Relaxed structures: P63/mmc Hf2S(0001) on Ia-3 Y2O3(110)

16 cells of Hf2S(0001) on 2 of Y2O3(110), with [5-4-10] along [1-1-1]; the film is strained by +3.2% and −2.2% in the plane and −0.4% along its normal. The learned potential PET-MAD placed the film on the substrate, for up to three pairs of terminations. DFT then relaxed up to 6 Å on each side of the interface, with the rest of the substrate held and the rest of the film rigid, and the same atoms of each slab alone.

The strained slab of P63/mmc Hf2S(0001) alone (64 Hf and 32 S atoms), relaxed in r2SCAN+rVV10:
96
Lattice="9.167 0 0 3.0557 17.2855 0 0 0 23.04" pbc="T T F"
Hf 7.531 0.205 6.637
Hf 4.285 1.285 6.637
Hf 1.038 2.366 6.637
Hf 6.958 3.446 6.637
Hf 3.712 4.526 6.637
Hf 9.632 5.607 6.637
Hf 6.385 6.687 6.637
Hf 3.139 7.768 6.637
Hf 9.059 8.848 6.637
Hf 5.812 9.928 6.637
Hf 2.566 11.008 6.637
Hf 8.486 12.089 6.637
Hf 5.239 13.169 6.637
Hf 11.16 14.25 6.637
Hf 7.913 15.33 6.637
Hf 4.667 16.41 6.637
Hf 0.286 0.558 8.953
Hf 6.206 1.639 8.953
Hf 2.959 2.719 8.953
Hf 8.88 3.799 8.953
Hf 5.633 4.88 8.953
Hf 2.386 5.96 8.953
Hf 8.307 7.04 8.953
Hf 5.06 8.12 8.953
Hf 1.813 9.201 8.953
Hf 7.734 10.281 8.953
Hf 4.487 11.362 8.953
Hf 10.408 12.442 8.953
Hf 7.161 13.522 8.953
Hf 3.914 14.603 8.953
Hf 9.835 15.683 8.953
Hf 6.588 16.763 8.953
S 2.225 0.917 10.718
S 8.145 1.997 10.718
S 4.899 3.078 10.718
S 1.652 4.158 10.718
S 7.572 5.238 10.718
S 4.326 6.319 10.718
S 10.246 7.399 10.718
S 6.999 8.479 10.718
S 3.753 9.56 10.718
S 9.673 10.64 10.718
S 6.426 11.72 10.718
S 3.18 12.801 10.718
S 9.1 13.881 10.718
S 5.854 14.962 10.718
S 11.774 16.042 10.718
S 8.527 17.122 10.718
Hf 0.292 0.56 12.468
Hf 6.212 1.64 12.468
Hf 2.965 2.72 12.468
Hf 8.886 3.801 12.468
Hf 5.639 4.881 12.468
Hf 2.393 5.962 12.468
Hf 8.313 7.042 12.468
Hf 5.066 8.122 12.468
Hf 1.82 9.203 12.468
Hf 7.74 10.283 12.468
Hf 4.493 11.363 12.468
Hf 10.414 12.444 12.468
Hf 7.167 13.524 12.468
Hf 3.92 14.604 12.468
Hf 9.841 15.685 12.468
Hf 6.594 16.765 12.468
Hf 7.526 0.2 14.873
Hf 4.279 1.28 14.873
Hf 1.033 2.361 14.873
Hf 6.953 3.441 14.873
Hf 3.706 4.521 14.873
Hf 9.627 5.602 14.873
Hf 6.38 6.682 14.873
Hf 3.133 7.762 14.873
Hf 9.054 8.843 14.873
Hf 5.807 9.923 14.873
Hf 2.56 11.003 14.873
Hf 8.481 12.084 14.873
Hf 5.234 13.164 14.873
Hf 11.155 14.245 14.873
Hf 7.908 15.325 14.873
Hf 4.661 16.405 14.873
S 2.346 0.924 16.398
S 8.266 2.005 16.398
S 5.019 3.085 16.398
S 1.773 4.165 16.398
S 7.693 5.246 16.398
S 4.447 6.326 16.398
S 10.367 7.406 16.398
S 7.12 8.487 16.398
S 3.873 9.567 16.398
S 9.794 10.647 16.398
S 6.547 11.728 16.398
S 3.301 12.808 16.398
S 9.221 13.888 16.398
S 5.974 14.969 16.398
S 11.895 16.049 16.398
S 8.648 17.129 16.398

The interface (64 Hf, 120 O, 32 S and 80 Y atoms), relaxed in r2SCAN+rVV10:
296
Lattice="9.167 0 0 3.0557 17.2855 0 0 0 43.2" pbc="T T F"
O 3.828 2.338 7.03
O 0.858 4.26 6.967
O 9.94 10.981 7.03
O 6.97 12.902 6.967
Y 4.315 0.217 7.156
O 6.652 5.924 7.185
O 2.449 6.985 7.228
Y 10.426 8.86 7.156
O 3.596 14.566 7.185
O 8.56 15.627 7.228
Y 1.542 2.227 7.335
Y 7.653 10.87 7.335
Y 4.61 6.529 7.362
Y 10.722 15.171 7.362
O 8.508 1.963 7.537
Y 7.928 4.171 7.509
O 5.452 10.606 7.537
Y 4.872 12.814 7.509
O 2.268 0.02 7.574
O 8.379 8.663 7.574
Y 1.724 5.346 8.676
Y 7.836 13.989 8.676
O 5.252 7.834 8.911
O 11.364 16.477 8.911
O 5.252 0.819 8.975
O 4.039 5.229 8.953
Y 7.452 7.266 8.986
O 2.197 9.462 8.975
O 10.151 13.872 8.953
Y 4.396 15.909 8.986
Y 4.409 2.998 9.066
Y 10.521 11.641 9.066
O 6.603 3.384 9.208
O 8.701 5.402 9.209
O 3.547 12.027 9.208
O 5.646 14.044 9.209
Y 7.477 1.26 9.313
O 2.087 3.108 9.253
Y 4.421 9.903 9.313
O 8.198 11.751 9.253
O 8.435 8.544 10.623
O 5.38 17.187 10.623
O 2.057 6.441 10.698
Y 4.379 6.633 10.743
O 8.169 15.084 10.698
Y 10.491 15.276 10.743
O 8.705 2.312 10.889
O 5.65 10.955 10.889
Y 4.58 0.002 10.976
Y 7.652 4.332 10.961
O 6.586 6.342 11.024
Y 10.691 8.645 10.976
Y 4.597 12.975 10.961
O 3.531 14.985 11.024
Y 1.736 2.026 11.193
O 4.054 2.213 11.194
Y 7.847 10.668 11.193
O 10.165 10.855 11.194
O 6.852 0.077 11.286
O 3.796 8.72 11.286
Y 7.838 7.422 12.583
Y 4.782 16.065 12.583
O 6.584 3.242 12.662
O 8.694 5.26 12.743
O 4.05 5.587 12.671
O 3.529 11.884 12.662
O 5.638 13.903 12.743
O 10.161 14.229 12.671
Y 7.838 1.361 12.826
Y 1.726 5.683 12.826
Y 4.782 10.004 12.826
Y 7.838 14.325 12.826
O 2.061 3.468 12.909
O 8.173 12.111 12.909
O 0.862 0.806 12.99
O 10.028 7.841 12.981
O 6.973 9.449 12.99
O 6.973 16.484 12.981
Y 4.385 3.381 13.069
Y 10.496 12.024 13.069
O 3.917 8.638 14.378
O 10.028 17.281 14.378
Y 7.441 4.462 14.454
O 6.838 6.713 14.459
Y 4.385 13.105 14.454
O 3.783 15.356 14.459
O 3.783 1.839 14.616
O 9.894 10.482 14.616
Y 1.528 2.161 14.697
Y 4.583 6.482 14.697
Y 7.639 10.803 14.697
Y 10.695 15.125 14.697
O 8.44 2.482 14.778
O 5.385 11.125 14.778
O 2.329 6.251 14.935
Y 1.726 8.502 14.94
O 8.44 14.893 14.935
Y 7.838 17.145 14.94
O 5.25 4.326 15.016
O 11.361 12.969 15.016
Y 7.838 0.94 16.325
Y 4.782 9.583 16.325
O 2.194 3.515 16.404
O 8.306 5.123 16.413
O 8.306 12.158 16.404
O 5.25 13.766 16.413
O 0.994 0.853 16.486
O 7.106 9.496 16.486
Y 4.385 2.96 16.568
Y 7.441 7.282 16.568
Y 10.496 11.603 16.568
Y 4.385 15.924 16.568
O 5.638 1.08 16.732
O 5.117 7.377 16.724
O 9.64 7.704 16.651
O 2.583 9.722 16.732
O 11.228 16.02 16.724
O 6.584 16.347 16.651
Y 1.329 5.542 16.812
Y 7.441 14.185 16.812
O 5.385 4.231 18.12
O 2.329 12.874 18.12
O 8.173 2.119 18.202
Y 1.329 2.301 18.196
O 5.117 10.761 18.202
Y 7.441 10.944 18.196
Y 4.583 0 18.44
Y 7.639 4.321 18.44
O 2.583 6.624 18.358
Y 1.528 8.643 18.44
Y 4.583 12.964 18.44
O 8.694 15.267 18.358
O 3.529 2.018 18.521
O 9.64 10.661 18.521
Y 4.782 6.342 18.683
O 7.106 6.524 18.677
Y 10.894 14.984 18.683
O 4.05 15.167 18.677
O 9.894 4.412 18.759
O 6.838 13.055 18.759
Y 4.773 3.125 20.048
O 0.948 1.275 20.144
Y 10.906 11.726 20.085
O 6.561 16.183 20.101
O 5.614 0.972 20.165
O 9.685 7.562 20.179
O 2.589 9.57 20.241
O 7.141 9.927 20.166
Y 7.809 1.33 20.295
Y 1.779 5.679 20.305
Y 4.769 9.994 20.267
Y 7.833 14.338 20.288
O 11.201 16.382 20.435
O 6.972 3.522 20.472
O 3.984 5.165 20.504
O 5.165 7.788 20.46
O 3.917 12.175 20.495
O 9.992 13.711 20.457
Y 4.352 16.363 20.505
Y 7.478 7.686 20.552
O 3.63 2.48 21.835
Y 4.351 0.227 21.858
O 0.797 4.409 21.89
Y 10.576 8.729 22.005
O 9.905 10.953 22.001
O 7.01 12.984 21.983
O 6.978 6.177 22.128
Y 7.652 10.787 22.107
O 3.791 14.794 22.073
Y 1.462 2.194 22.223
O 2.455 6.809 22.188
O 8.504 15.564 22.165
Y 4.684 6.475 22.326
O 5.429 10.627 22.287
Y 10.68 14.914 22.251
O 2.168 0.069 22.389
O 8.402 1.905 22.389
Y 7.813 4.145 22.419
O 8.349 8.678 22.478
Y 4.769 12.837 22.553
O 5.382 1.111 23.482
Y 1.7 5.398 23.737
Y 7.757 14.242 23.709
O 9.774 13.453 23.788
Y 4.384 3.045 23.906
Y 4.393 16.054 23.872
Y 7.658 7.311 24.029
O 5.512 7.756 24.021
O 2.503 9.313 23.998
Y 4.655 9.759 24.044
Y 7.348 0.935 24.087
O 6.518 3.742 24.107
Y 10.436 11.383 24.117
O 11.327 16.03 24.118
O 1.982 3.217 24.185
O 3.911 5.271 24.168
O 3.409 11.988 24.156
O 5.577 14.225 24.211
O 8.728 5.309 24.699
O 8.428 11.326 25.328
Hf 7.3 4.121 25.973
Hf 2.552 8.637 26.052
Hf 1.588 3.005 26.176
Hf 3.475 12.098 26.239
Hf 11.307 15.499 26.172
Hf 3.779 5.617 26.258
Hf 5.663 14.28 26.338
Hf 6.507 11.102 26.41
Hf 9.785 6.372 26.515
Hf 8.971 9.48 26.53
Hf 8.927 13.095 26.509
Hf 5.998 8.143 26.593
Hf 4.588 1.915 26.735
Hf 8.221 16.2 26.675
Hf 4.882 17.23 26.748
Hf 7.9 1.124 26.861
Hf 5.306 4.037 28.694
Hf 7.804 6.248 28.695
Hf 4.248 10.393 28.69
Hf 10.217 11.514 28.7
Hf 3.656 13.794 28.745
Hf 8.59 3.057 28.799
Hf 2.027 4.997 28.8
Hf 6.916 12.718 28.828
Hf 2.568 1.829 28.911
Hf 4.543 7.226 28.852
Hf 10.564 8.254 28.857
Hf 7.321 9.453 28.915
Hf 9.604 14.828 28.89
Hf 5.888 0.742 29.011
Hf 6.287 15.897 28.956
Hf 3.015 16.923 28.994
S 5.999 5.803 30.538
S 2.234 10.114 30.519
S 4.896 12.269 30.504
S 10.863 13.331 30.542
S 0.664 1.528 30.619
S 6.617 2.634 30.576
S 3.37 3.657 30.573
S 9.248 4.77 30.564
S 2.732 6.859 30.602
S 8.66 7.946 30.583
S 5.404 9.043 30.599
S 8.183 11.231 30.571
S 7.601 14.443 30.617
S 4.331 15.485 30.634
S 3.925 0.421 30.658
S 10.258 16.587 30.675
Hf 5.865 0.764 32.333
Hf 2.618 1.844 32.333
Hf 8.539 2.924 32.333
Hf 5.292 4.005 32.333
Hf 2.045 5.085 32.333
Hf 7.966 6.165 32.333
Hf 4.719 7.246 32.333
Hf 1.472 8.326 32.333
Hf 7.393 9.406 32.333
Hf 4.146 10.487 32.333
Hf 10.067 11.567 32.333
Hf 6.82 12.647 32.333
Hf 3.573 13.728 32.333
Hf 9.494 14.808 32.333
Hf 6.247 15.888 32.333
Hf 3 16.969 32.333
Hf 1.877 0.043 34.739
Hf 7.798 1.123 34.739
Hf 4.551 2.204 34.739
Hf 1.305 3.284 34.739
Hf 7.225 4.364 34.739
Hf 3.978 5.445 34.739
Hf 9.899 6.525 34.739
Hf 6.652 7.605 34.739
Hf 3.405 8.686 34.739
Hf 9.326 9.766 34.739
Hf 6.079 10.846 34.739
Hf 2.832 11.927 34.739
Hf 8.753 13.007 34.739
Hf 5.506 14.088 34.739
Hf 11.427 15.168 34.739
Hf 8.18 16.248 34.739
S 3.811 0.399 36.264
S 0.564 1.479 36.264
S 6.485 2.56 36.264
S 3.238 3.64 36.264
S 9.159 4.721 36.264
S 5.912 5.801 36.264
S 2.665 6.881 36.264
S 8.585 7.962 36.264
S 5.339 9.042 36.264
S 2.092 10.122 36.264
S 8.013 11.203 36.264
S 4.766 12.283 36.264
S 10.686 13.363 36.264
S 7.44 14.444 36.264
S 4.193 15.524 36.264
S 10.113 16.604 36.264

The interface (64 Hf, 120 O, 32 S and 80 Y atoms), relaxed in r2SCAN+rVV10:
296
Lattice="9.167 0 0 3.0557 17.2855 0 0 0 43.2" pbc="T T F"
O 0.858 4.26 6.823
O 6.97 12.902 6.823
O 3.828 2.338 6.886
O 9.94 10.981 6.886
Y 4.315 0.217 7.012
O 6.652 5.924 7.041
Y 10.426 8.86 7.012
O 3.596 14.566 7.041
O 2.449 6.985 7.084
O 8.56 15.627 7.084
Y 1.542 2.227 7.191
Y 4.61 6.529 7.218
Y 7.653 10.87 7.191
Y 10.722 15.171 7.218
O 2.268 0.02 7.43
O 8.508 1.963 7.393
Y 7.928 4.171 7.365
O 8.379 8.663 7.43
O 5.452 10.606 7.393
Y 4.872 12.814 7.365
Y 1.724 5.346 8.532
Y 7.836 13.989 8.532
O 5.252 0.819 8.831
O 4.039 5.229 8.809
Y 7.452 7.266 8.842
O 5.252 7.834 8.767
O 2.197 9.462 8.831
O 10.151 13.872 8.809
Y 4.396 15.909 8.842
O 11.364 16.477 8.767
Y 4.409 2.998 8.922
Y 10.521 11.641 8.922
O 2.087 3.108 9.108
O 6.603 3.384 9.064
O 8.701 5.402 9.065
O 8.198 11.751 9.108
O 3.547 12.027 9.064
O 5.646 14.044 9.065
Y 7.477 1.26 9.169
Y 4.421 9.903 9.169
O 8.435 8.544 10.479
O 5.38 17.187 10.479
O 2.057 6.441 10.553
Y 4.379 6.633 10.599
O 8.169 15.084 10.553
Y 10.491 15.276 10.599
O 8.705 2.312 10.745
O 5.65 10.955 10.745
Y 4.58 0.002 10.832
Y 7.652 4.332 10.817
Y 10.691 8.645 10.832
Y 4.597 12.975 10.817
O 6.586 6.342 10.88
O 3.531 14.985 10.88
Y 1.736 2.026 11.049
O 4.054 2.213 11.05
Y 7.847 10.668 11.049
O 10.165 10.855 11.05
O 6.852 0.077 11.141
O 3.796 8.72 11.141
Y 7.838 7.422 12.439
Y 4.782 16.065 12.439
O 6.584 3.242 12.518
O 4.05 5.587 12.527
O 3.529 11.884 12.518
O 10.161 14.229 12.527
O 8.694 5.26 12.599
O 5.638 13.903 12.599
Y 7.838 1.361 12.682
Y 1.726 5.683 12.682
Y 4.782 10.004 12.682
Y 7.838 14.325 12.682
O 0.862 0.806 12.846
O 2.061 3.468 12.764
O 10.028 7.841 12.837
O 6.973 9.449 12.846
O 8.173 12.111 12.764
O 6.973 16.484 12.837
Y 4.385 3.381 12.925
Y 10.496 12.024 12.925
O 3.917 8.638 14.234
O 10.028 17.281 14.234
Y 7.441 4.462 14.31
O 6.838 6.713 14.315
Y 4.385 13.105 14.31
O 3.783 15.356 14.315
O 3.783 1.839 14.472
O 9.894 10.482 14.472
Y 1.528 2.161 14.553
O 8.44 2.482 14.634
Y 4.583 6.482 14.553
Y 7.639 10.803 14.553
O 5.385 11.125 14.634
Y 10.695 15.125 14.553
O 2.329 6.251 14.791
Y 1.726 8.502 14.796
O 8.44 14.893 14.791
Y 7.838 17.145 14.796
O 5.25 4.326 14.872
O 11.361 12.969 14.872
Y 7.838 0.94 16.181
Y 4.782 9.583 16.181
O 0.994 0.853 16.342
O 2.194 3.515 16.26
O 8.306 5.123 16.269
O 7.106 9.496 16.342
O 8.306 12.158 16.26
O 5.25 13.766 16.269
Y 4.385 2.96 16.424
Y 7.441 7.282 16.424
Y 10.496 11.603 16.424
Y 4.385 15.924 16.424
O 9.64 7.704 16.507
O 6.584 16.347 16.507
O 5.638 1.08 16.588
O 5.117 7.377 16.58
O 2.583 9.722 16.588
O 11.228 16.02 16.58
Y 1.329 5.542 16.668
Y 7.441 14.185 16.668
O 5.385 4.231 17.976
O 2.329 12.874 17.976
O 8.173 2.119 18.058
Y 1.329 2.301 18.052
O 5.117 10.761 18.058
Y 7.441 10.944 18.052
O 2.583 6.624 18.214
O 8.694 15.267 18.214
Y 4.583 0 18.296
Y 7.639 4.321 18.296
Y 1.528 8.643 18.296
Y 4.583 12.964 18.296
O 3.529 2.018 18.377
O 9.64 10.661 18.377
Y 4.782 6.342 18.539
O 7.106 6.524 18.533
Y 10.894 14.984 18.539
O 4.05 15.167 18.533
O 9.894 4.412 18.615
O 6.838 13.055 18.615
Y 4.797 3.113 19.941
Y 10.906 11.765 19.919
O 1.027 1.26 20.023
O 9.638 7.529 19.991
O 7.107 9.883 19.993
O 6.569 16.207 20.001
O 5.637 0.948 20.089
O 2.591 9.581 20.058
Y 7.819 1.363 20.172
Y 1.757 5.671 20.154
O 5.118 7.785 20.226
Y 4.779 10.008 20.158
Y 7.854 14.316 20.164
O 11.245 16.454 20.22
O 7.007 3.536 20.349
O 3.914 5.125 20.294
O 3.936 12.184 20.326
O 10.034 13.786 20.302
Y 7.43 7.708 20.367
Y 4.37 16.299 20.397
O 9.873 11 21.736
O 7.02 12.93 21.724
Y 4.411 0.095 21.814
O 3.766 2.377 21.845
Y 10.501 8.793 21.76
Y 1.558 2.075 21.93
O 1.06 4.252 21.88
O 6.848 6.162 21.939
Y 7.631 10.789 22.047
O 3.789 14.828 21.971
Y 4.592 6.482 22.068
O 2.337 6.83 22.084
Y 10.659 15.135 22.107
O 8.419 15.421 22.102
O 8.529 1.946 22.278
Y 7.925 4.222 22.349
O 5.385 10.561 22.262
Y 4.787 12.837 22.338
O 8.315 8.634 22.375
O 2.202 0.004 22.453
O 3.917 4.948 23.484
O 5.439 0.842 23.57
Y 1.795 5.42 23.61
O 5.331 7.907 23.624
O 2.273 9.439 23.62
O 10.097 13.668 23.564
Y 7.869 13.791 23.615
O 11.46 16.569 23.627
Y 7.42 7.29 23.748
Y 4.613 2.953 23.845
Y 10.475 11.574 23.799
O 3.504 11.916 23.811
Y 4.358 15.889 23.832
O 6.694 3.317 23.852
O 8.83 5.668 23.878
O 5.733 14.249 23.908
Y 7.446 1.176 24.035
Y 4.29 9.833 24.009
O 8.205 11.63 23.991
O 2.458 2.865 24.989
S 8.982 0.629 26.533
S 5.141 4.924 26.533
S 1.9 5.994 26.549
S 3.448 14.64 26.548
S 9.364 15.731 26.524
S 6.085 16.822 26.491
S 5.713 1.694 26.558
S 2.466 2.778 26.576
S 8.411 3.84 26.563
S 7.828 7.088 26.604
S 4.577 8.17 26.591
S 10.494 9.237 26.584
S 7.258 10.317 26.558
S 4.031 11.39 26.608
S 9.961 12.491 26.61
S 6.717 13.56 26.593
Hf 1.724 0.944 28.109
Hf 7.651 2.066 28.132
Hf 4.454 3.156 28.129
Hf 1.124 4.229 28.133
Hf 7.071 5.266 28.097
Hf 3.837 6.371 28.092
Hf 9.766 7.456 28.133
Hf 6.504 8.547 28.13
Hf 3.239 9.611 28.142
Hf 9.175 10.691 28.101
Hf 5.961 11.78 28.103
Hf 2.719 12.868 28.13
Hf 8.634 13.964 28.12
Hf 5.378 15.024 28.103
Hf 11.28 16.096 28.084
Hf 8.026 17.159 28.071
Hf 6.887 0.256 30.546
Hf 3.652 1.341 30.535
Hf 4.027 16.466 30.544
Hf 9.566 2.418 30.552
Hf 6.332 3.505 30.561
Hf 3.077 4.587 30.553
Hf 8.987 5.661 30.558
Hf 5.744 6.741 30.557
Hf 2.508 7.817 30.566
Hf 8.429 8.912 30.565
Hf 5.176 9.995 30.574
Hf 11.092 11.07 30.57
Hf 7.854 12.152 30.569
Hf 4.621 13.232 30.561
Hf 10.536 14.32 30.563
Hf 7.282 15.399 30.557
S 8.832 0.623 32.309
S 5.585 1.703 32.309
S 2.338 2.783 32.309
S 8.259 3.864 32.309
S 5.012 4.944 32.309
S 1.766 6.024 32.309
S 7.686 7.105 32.309
S 4.439 8.185 32.309
S 10.36 9.265 32.309
S 7.113 10.346 32.309
S 3.866 11.426 32.309
S 9.787 12.506 32.309
S 6.54 13.587 32.309
S 3.293 14.667 32.309
S 9.214 15.747 32.309
S 5.967 16.828 32.309
Hf 6.894 0.267 34.066
Hf 3.647 1.347 34.066
Hf 9.568 2.427 34.066
Hf 6.321 3.507 34.066
Hf 3.075 4.588 34.066
Hf 8.995 5.668 34.066
Hf 5.748 6.749 34.066
Hf 2.502 7.829 34.066
Hf 8.422 8.909 34.066
Hf 5.175 9.99 34.066
Hf 11.096 11.07 34.066
Hf 7.849 12.15 34.066
Hf 4.602 13.231 34.066
Hf 10.523 14.311 34.066
Hf 7.276 15.391 34.066
Hf 4.029 16.472 34.066
Hf 1.719 0.995 36.36
Hf 7.639 2.076 36.36
Hf 4.392 3.156 36.36
Hf 1.146 4.236 36.36
Hf 7.066 5.317 36.36
Hf 3.819 6.397 36.36
Hf 9.74 7.477 36.36
Hf 6.493 8.558 36.36
Hf 3.246 9.638 36.36
Hf 9.167 10.718 36.36
Hf 5.92 11.799 36.36
Hf 2.674 12.879 36.36
Hf 8.594 13.96 36.36
Hf 5.347 15.04 36.36
Hf 11.268 16.12 36.36
Hf 8.021 17.201 36.36

The strained slab of P63/mmc Hf2S(0001) alone (64 Hf and 32 S atoms), relaxed in r2SCAN+rVV10:
96
Lattice="9.167 0 0 3.0557 17.2855 0 0 0 23.04" pbc="T T F"
S 9.082 0.537 6.613
S 5.835 1.618 6.613
S 2.589 2.699 6.613
S 8.508 3.779 6.612
S 5.262 4.859 6.612
S 2.015 5.939 6.612
S 7.936 7.019 6.612
S 4.689 8.1 6.613
S 10.61 9.181 6.613
S 7.363 10.261 6.612
S 4.116 11.341 6.612
S 10.037 12.421 6.612
S 6.79 13.502 6.612
S 3.543 14.582 6.612
S 9.463 15.662 6.612
S 6.217 16.743 6.612
Hf 1.835 0.914 8.131
Hf 7.756 1.994 8.131
Hf 4.509 3.075 8.131
Hf 1.262 4.155 8.13
Hf 7.182 5.235 8.129
Hf 3.936 6.316 8.13
Hf 9.856 7.396 8.13
Hf 6.61 8.476 8.131
Hf 3.363 9.557 8.131
Hf 9.283 10.637 8.13
Hf 6.037 11.717 8.13
Hf 2.79 12.798 8.13
Hf 8.71 13.878 8.13
Hf 5.463 14.959 8.13
Hf 11.384 16.039 8.13
Hf 8.137 17.119 8.13
Hf 6.991 0.209 10.609
Hf 3.745 1.29 10.61
Hf 0.498 2.37 10.61
Hf 6.418 3.45 10.61
Hf 3.171 4.531 10.609
Hf 9.092 5.611 10.609
Hf 5.845 6.691 10.609
Hf 2.599 7.772 10.609
Hf 8.519 8.852 10.61
Hf 5.272 9.932 10.61
Hf 2.026 11.013 10.609
Hf 7.946 12.093 10.609
Hf 4.7 13.173 10.609
Hf 10.62 14.254 10.609
Hf 7.373 15.334 10.609
Hf 4.126 16.414 10.609
S 8.924 0.566 12.348
S 5.678 1.646 12.348
S 2.431 2.726 12.348
S 8.351 3.807 12.348
S 5.105 4.887 12.348
S 1.858 5.967 12.348
S 7.778 7.048 12.348
S 4.532 8.128 12.348
S 10.452 9.208 12.348
S 7.205 10.289 12.348
S 3.959 11.369 12.348
S 9.879 12.449 12.348
S 6.633 13.53 12.348
S 3.386 14.61 12.348
S 9.306 15.691 12.348
S 6.06 16.771 12.348
Hf 6.987 0.21 14.106
Hf 3.74 1.29 14.106
Hf 0.493 2.37 14.106
Hf 6.414 3.451 14.106
Hf 3.167 4.531 14.106
Hf 9.087 5.611 14.106
Hf 5.841 6.692 14.106
Hf 2.594 7.772 14.106
Hf 8.514 8.852 14.106
Hf 5.268 9.933 14.106
Hf 2.021 11.013 14.106
Hf 7.941 12.093 14.106
Hf 4.695 13.174 14.106
Hf 10.615 14.254 14.106
Hf 7.369 15.334 14.106
Hf 4.122 16.415 14.106
Hf 1.811 0.938 16.4
Hf 7.731 2.019 16.4
Hf 4.485 3.099 16.4
Hf 1.238 4.179 16.4
Hf 7.159 5.26 16.4
Hf 3.912 6.34 16.4
Hf 9.832 7.42 16.4
Hf 6.586 8.501 16.4
Hf 3.339 9.581 16.4
Hf 9.259 10.662 16.4
Hf 6.013 11.742 16.4
Hf 2.766 12.822 16.4
Hf 8.686 13.903 16.4
Hf 5.44 14.983 16.4
Hf 11.36 16.063 16.4
Hf 8.113 17.144 16.4
